Relaxed surfaces of NiRhAs (P4/nmm)

Miller indices refer to the conventional cell with roughly a = 3.6 Å, c = 6.2 Å. A slab's termination, or an adsorbate's site, needn't be the most stable one. Unless it was free, the lattice is the bulk crystal's, which may come from another functional.

A (111) slab with O added as an adsorbate (As8Ni8ORh8), relaxed in RPBE with the first 13 atoms held:
25
Lattice="5.144 0 0 2.572 6.7326 0 0 0 22.6494" pbc="T T F"
As 2.572 6.694 5.973
Rh 2.572 0.543 6.379
Ni 3.884 4.803 6.523
Ni 6.404 4.803 6.523
Rh 5.144 2.19 6.957
As 2.572 2.89 6.953
As 5.144 5.728 8.319
Rh 2.572 6.358 8.567
Ni 3.837 3.77 8.865
Ni 6.452 3.77 8.865
Rh 2.572 1.233 9.267
As 5.144 1.859 9.467
As 2.572 4.728 10.682
Rh 5.144 5.338 10.873
Ni 1.27 2.785 11.28
Ni 3.873 2.784 11.28
Rh 5.145 0.176 11.803
As 2.572 0.843 11.79
As 5.141 3.732 13.094
Rh 2.57 4.347 13.317
Ni 1.305 1.783 13.713
Ni 3.834 1.781 13.714
Rh 5.14 6.045 13.723
As 2.57 6.564 14.314
O 2.569 2.737 14.696

A (111) slab with O added as an adsorbate (As8Ni8ORh8), relaxed in RPBE with the first 13 atoms held:
25
Lattice="5.144 0 0 2.572 6.7326 0 0 0 22.6494" pbc="T T F"
As 2.572 6.694 5.973
Rh 2.572 0.543 6.379
Ni 3.884 4.803 6.523
Ni 6.404 4.803 6.523
Rh 5.144 2.19 6.957
As 2.572 2.89 6.953
As 5.144 5.728 8.319
Rh 2.572 6.358 8.567
Ni 3.837 3.77 8.865
Ni 6.452 3.77 8.865
Rh 2.572 1.233 9.267
As 5.144 1.859 9.467
As 2.572 4.728 10.682
Rh 5.144 5.323 10.935
Ni 1.262 2.789 11.303
Ni 3.882 2.789 11.303
Rh 5.144 0.218 11.687
As 2.572 0.863 11.765
As 5.144 3.754 13.16
Rh 2.572 4.399 13.175
Ni 1.309 1.817 13.74
Ni 3.835 1.817 13.74
Rh 5.144 6.117 13.765
As 2.572 6.569 14.244
O 2.572 1.307 14.998

A (111) slab with OH added as an adsorbate (As8HNi8ORh8), relaxed in RPBE with the first 13 atoms held:
26
Lattice="5.144 0 0 2.572 6.7326 0 0 0 22.6494" pbc="T T F"
As 2.572 6.694 5.973
Rh 2.572 0.543 6.379
Ni 3.884 4.803 6.523
Ni 6.404 4.803 6.523
Rh 5.144 2.19 6.957
As 2.572 2.89 6.953
As 5.144 5.728 8.319
Rh 2.572 6.358 8.567
Ni 3.837 3.77 8.865
Ni 6.452 3.77 8.865
Rh 2.572 1.233 9.267
As 5.144 1.859 9.467
As 2.572 4.728 10.682
Rh 5.145 5.34 10.866
Ni 1.263 2.769 11.297
Ni 3.884 2.769 11.297
Rh 5.147 0.232 11.746
As 2.574 0.845 11.81
Rh 2.578 4.375 13.122
As 5.147 3.633 13.162
Rh 5.15 5.963 13.702
Ni 1.332 1.727 13.759
Ni 3.819 1.728 13.759
As 2.576 6.509 14.251
O 2.576 2.091 15.241
H 2.577 1.322 15.838

A (111) slab with OH added as an adsorbate (As8HNi8ORh8), relaxed in RPBE with the first 13 atoms held:
26
Lattice="5.144 0 0 2.572 6.7326 0 0 0 22.6494" pbc="T T F"
As 2.572 6.694 5.973
Rh 2.572 0.543 6.379
Ni 3.884 4.803 6.523
Ni 6.404 4.803 6.523
Rh 5.144 2.19 6.957
As 2.572 2.89 6.953
As 5.144 5.728 8.319
Rh 2.572 6.358 8.567
Ni 3.837 3.77 8.865
Ni 6.452 3.77 8.865
Rh 2.572 1.233 9.267
As 5.144 1.859 9.467
As 2.572 4.728 10.682
Rh 5.142 5.355 10.854
Ni 1.268 2.824 11.309
Ni 3.875 2.824 11.308
Rh 5.138 0.28 11.466
As 2.57 0.842 11.832
As 5.142 3.67 13.229
Rh 2.571 4.436 13.207
Ni 1.292 1.713 13.629
Ni 3.846 1.719 13.63
Rh 5.141 6.031 13.769
As 2.572 6.586 14.388
O 2.675 6.463 16.237
H 6.913 6.402 16.595
